Relaxed surfaces of FeTi (Pm-3m)

Miller indices refer to the conventional cell with roughly a = 2.9 Å. A slab's termination, or an adsorbate's site, needn't be the most stable one. Unless it was free, the lattice is the bulk crystal's, which may come from another functional.

A (110) slab (8 Fe and 8 Ti atoms), relaxed in r2SCAN:
16
Lattice="2.9379 0 0 0 4.1548 0 0 0 29.2417" pbc="T T F"
Ti 1.469 2.077 7.323
Fe 0 0 7.536
Ti 1.469 0 9.409
Fe 0 2.077 9.443
Fe 0 0 11.532
Ti 1.469 2.077 11.495
Ti 1.469 0 13.577
Fe 0 2.077 13.586
Fe 0 0 15.655
Ti 1.469 2.077 15.665
Ti 1.469 0 17.747
Fe 0 2.077 17.71
Fe 0 0 19.799
Ti 1.469 2.077 19.833
Fe 0 2.077 21.705
Ti 1.469 0 21.919

A (211) slab (13 Fe and 13 Ti atoms), relaxed in r2SCAN:
26
Lattice="4.1548 0 0 0 5.0885 0 0 0 29.0926" pbc="T T F"
Ti 0 2.472 7.415
Fe 0 0.068 7.629
Ti 2.077 0.805 8.494
Fe 2.077 3.31 8.572
Ti 0 4.255 9.727
Fe 0 1.718 9.76
Ti 2.077 2.542 10.923
Fe 2.077 0.011 10.97
Ti 0 0.852 12.148
Fe 0 3.394 12.164
Ti 2.077 4.237 13.34
Fe 2.077 1.696 13.353
Fe 0 0 14.546
Ti 0 2.544 14.546
Fe 2.077 3.393 15.739
Ti 2.077 0.852 15.753
Fe 0 1.695 16.929
Ti 0 4.236 16.944
Fe 2.077 5.077 18.123
Ti 2.077 2.546 18.169
Fe 0 3.371 19.333
Ti 0 0.833 19.366
Fe 2.077 1.778 20.52
Ti 2.077 4.284 20.599
Fe 0 5.02 21.464
Ti 0 2.616 21.677

A (111) slab (18 Fe and 18 Ti atoms), relaxed in r2SCAN:
36
Lattice="4.1548 0 0 0 7.1963 0 0 0 29.9656" pbc="T T F"
Fe 0 0.031 7.743
Ti 0 2.485 8.226
Ti 2.077 5.9 8.228
Fe 2.077 1.214 9.065
Fe 0 4.768 9.138
Ti 2.077 3.579 9.828
Ti 0 0.006 9.876
Fe 0 2.405 10.732
Fe 2.077 5.988 10.751
Ti 2.077 1.195 11.576
Ti 0 4.798 11.578
Fe 2.077 3.591 12.443
Fe 0 0.004 12.471
Ti 0 2.397 13.282
Ti 2.077 5.997 13.282
Fe 2.077 1.203 14.14
Fe 0 4.793 14.141
Ti 0 0 14.983
Ti 2.077 3.598 14.983
Fe 0 2.403 15.825
Fe 2.077 5.994 15.825
Ti 2.077 1.2 16.684
Ti 0 4.8 16.684
Fe 2.077 3.605 17.523
Fe 0 7.193 17.494
Ti 0 2.399 18.388
Ti 2.077 6.001 18.39
Fe 2.077 1.208 19.215
Fe 0 4.791 19.234
Ti 2.077 3.617 20.138
Ti 0 7.191 20.089
Fe 0 2.429 20.827
Fe 2.077 5.982 20.901
Ti 2.077 1.296 21.737
Ti 0 4.712 21.739
Fe 0 7.165 22.223

A (210) slab (24 Fe and 24 Ti atoms), relaxed in r2SCAN:
48
Lattice="2.9379 0 0 0 13.1386 0 0 0 30.4663" pbc="T T F"
Ti 1.469 12.779 7.445
Fe 0 1.27 8.22
Fe 0 7.979 8.219
Ti 1.469 3.31 8.615
Ti 1.469 9.817 8.599
Fe 0 11.848 9.293
Fe 0 5.108 9.42
Ti 1.469 7.176 9.883
Ti 1.469 0.689 10.059
Fe 0 9.214 10.608
Fe 0 2.636 10.691
Ti 1.469 4.6 11.272
Ti 1.469 11.156 11.253
Fe 0 6.577 11.964
Fe 0 13.134 11.994
Ti 1.469 1.994 12.647
Ti 1.469 8.521 12.555
Fe 0 10.503 13.237
Fe 0 3.945 13.305
Ti 1.469 5.915 13.913
Ti 1.469 12.475 13.912
Fe 0 1.318 14.601
Fe 0 7.88 14.562
Ti 1.469 9.836 15.198
Ti 1.469 3.302 15.268
Fe 0 5.258 15.904
Fe 0 11.82 15.865
Ti 1.469 0.663 16.554
Ti 1.469 7.224 16.553
Fe 0 2.635 17.229
Fe 0 9.194 17.161
Ti 1.469 11.144 17.82
Ti 1.469 4.618 17.911
Fe 0 0.005 18.473
Fe 0 6.561 18.503
Ti 1.469 1.982 19.214
Ti 1.469 8.539 19.195
Fe 0 10.503 19.776
Fe 0 3.925 19.859
Ti 1.469 12.45 20.407
Ti 1.469 5.963 20.583
Fe 0 8.03 21.046
Fe 0 1.29 21.173
Ti 1.469 3.321 21.868
Ti 1.469 9.828 21.852
Fe 0 5.16 22.248
Fe 0 11.868 22.246
Ti 1.469 0.359 23.022

A (221) slab (30 Fe and 30 Ti atoms), relaxed in r2SCAN:
60
Lattice="6.5693 0 0 -2.6277 7.8831 0 0 0 29.3894" pbc="T T F"
Fe -2.275 7.87 7.676
Ti 0.603 2.48 7.945
Ti -0.698 6.243 7.898
Fe 2.571 0.884 8.512
Fe 1.28 4.774 8.532
Ti 3.345 3.299 8.716
Ti 1.968 7.237 8.769
Fe 5.276 1.761 9.357
Fe 3.953 5.691 9.359
Ti 0.669 0.21 9.825
Ti -0.681 4.158 9.781
Fe 1.32 2.633 10.293
Fe 0.005 6.564 10.302
Ti 3.289 1.107 10.739
Ti 1.973 5.027 10.738
Fe 3.93 3.498 11.258
Fe 2.6 7.435 11.272
Ti 5.908 1.969 11.751
Ti 4.591 5.906 11.755
Fe 1.314 0.44 12.283
Fe -0.007 4.375 12.263
Ti 1.972 2.847 12.73
Ti 0.657 6.789 12.724
Fe 3.943 1.316 13.238
Fe 2.627 5.252 13.238
Ti 4.598 3.72 13.715
Ti 3.282 7.665 13.711
Fe 0.001 2.192 14.211
Fe -1.313 6.13 14.211
Ti 1.971 0.657 14.695
Ti 0.657 4.599 14.695
Fe 2.627 3.067 15.178
Fe 1.313 7.005 15.178
Ti 4.601 1.532 15.678
Ti 3.285 5.477 15.674
Fe -1.313 3.945 16.151
Fe 3.94 7.881 16.152
Ti 0.657 2.408 16.666
Ti -0.658 6.35 16.659
Fe 2.628 0.874 17.106
Fe 1.321 4.822 17.127
Ti 3.292 3.291 17.634
Ti 1.975 7.228 17.639
Fe 5.283 1.762 18.118
Fe 3.954 5.699 18.131
Ti 0.652 0.206 18.651
Ti -0.659 4.17 18.651
Fe 1.309 2.633 19.088
Fe -0.006 6.564 19.096
Ti 3.273 1.104 19.564
Ti 1.995 5.039 19.608
Fe 3.93 3.506 20.03
Fe 2.607 7.436 20.033
Ti 5.915 1.96 20.62
Ti 4.538 5.898 20.674
Fe 1.371 0.43 20.878
Fe 0.034 4.423 20.857
Ti 0.711 6.717 21.445
Ti 2.012 2.954 21.491
Fe 3.589 1.327 21.713
